Relaxed point defects in Cs4Ti3Cl10 (Cmce)

Each is one defect in a periodic cell, named by the atoms that it adds and removes. Nearby atoms may have rearranged, and its site needn't be the most stable one. Unless it was free, the lattice is the bulk crystal's, which may come from another functional.

One Ti vacancy (Cl60Cs24Ti17, net moment 4 μB), relaxed in r2SCAN+U:
101
Lattice="-11.0875 -8.5325 0 11.0875 -8.5325 0 0 -17.0649 16.7199" pbc="T T T"
Cl -5.401 -10.377 0.475
Cl -1.957 -10.379 0.472
Cl 1.959 -10.379 0.471
Cl 5.403 -10.376 0.476
Cl -1.724 -2.031 0.597
Cl 1.727 -2.031 0.598
Cs 0 -13.092 1.88
Cs -7.323 -13.001 1.981
Cs 7.326 -13 1.98
Cs -7.497 -8.062 2.199
Cs 7.499 -8.062 2.198
Ti 0.001 -19.126 2.283
Cs -0.001 -8.056 2.291
Cl -3.687 -13.141 2.373
Cl 3.69 -13.142 2.373
Ti -3.678 -10.656 2.391
Ti 3.68 -10.657 2.39
Cl 0.002 -4.462 2.426
Cl 0.001 -16.725 2.524
Cl -3.673 -8.033 2.492
Cl 3.671 -8.035 2.492
Cl -1.794 -19.16 4.119
Cl 1.796 -19.159 4.12
Cl -5.564 -10.61 4.139
Cl 5.564 -10.611 4.139
Cl -1.85 -10.633 4.168
Cl 1.846 -10.639 4.164
Cl -3.683 -16.555 5.816
Cl 3.685 -16.555 5.818
Cl 0.009 -8.021 5.822
Ti -3.685 -19.176 5.898
Ti 3.687 -19.176 5.899
Cl -7.415 -13.127 5.946
Cl 7.416 -13.126 5.948
Ti 0.005 -10.649 5.934
Cs -7.375 -16.579 6.023
Cs 0.001 -16.57 6.024
Cs 7.376 -16.578 6.022
Cl 0.001 -13.127 6.025
Cs 0.001 -21.508 6.438
Cs -3.693 -12.981 6.359
Cs 3.702 -12.984 6.364
Cl -5.401 -18.902 7.827
Cl -1.968 -18.902 7.822
Cl 1.969 -18.904 7.822
Cl 5.403 -18.903 7.827
Cl -1.726 -10.366 7.84
Cl 1.73 -10.362 7.844
Ti -3.686 -17.067 8.339
Ti 3.687 -17.069 8.34
Ti 0.001 -8.535 8.339
Cl -1.727 -23.773 8.836
Cl 1.728 -23.77 8.839
Cl -5.401 -15.233 8.852
Cl -1.968 -15.233 8.857
Cl 1.97 -15.233 8.857
Cl 5.403 -15.234 8.852
Cs 0.001 -12.628 10.244
Cs -3.699 -21.153 10.315
Cs 3.697 -21.155 10.319
Ti -0.002 -23.486 10.745
Cl -7.413 -21.01 10.733
Cl 0 -21.009 10.654
Cl 7.415 -21.01 10.735
Cs -7.374 -17.557 10.656
Cs 0.001 -17.566 10.655
Cs 7.377 -17.557 10.656
Ti -3.686 -14.96 10.78
Ti 3.688 -14.961 10.78
Cl -0.005 -26.115 10.856
Cl -3.683 -17.581 10.862
Cl 3.685 -17.582 10.863
Cl -5.561 -23.527 12.539
Cl -1.845 -23.498 12.515
Cl 1.849 -23.502 12.513
Cl 5.564 -23.527 12.54
Cl -1.794 -14.979 12.558
Cl 1.797 -14.979 12.558
Cl 0 -29.674 14.246
Cl -3.67 -26.103 14.187
Cl 3.674 -26.104 14.187
Cl 0.002 -17.412 14.155
Ti -3.678 -23.481 14.29
Ti 3.68 -23.481 14.289
Cl -3.689 -20.997 14.309
Cl 3.69 -20.997 14.307
Cs 0.002 -26.081 14.388
Ti 0.001 -15.011 14.394
Cs -3.586 -17.543 14.481
Cs 3.589 -17.544 14.482
Cs -7.324 -21.137 14.697
Cs 7.326 -21.136 14.696
Cs 0.001 -21.046 14.802
Cl -1.724 -32.104 16.08
Cl 1.726 -32.105 16.081
Cl -5.402 -23.763 16.203
Cl -1.957 -23.759 16.208
Cl 1.959 -23.759 16.208
Cl 5.403 -23.762 16.203
Ti -3.679 -25.602 16.7
Ti 3.681 -25.602 16.7
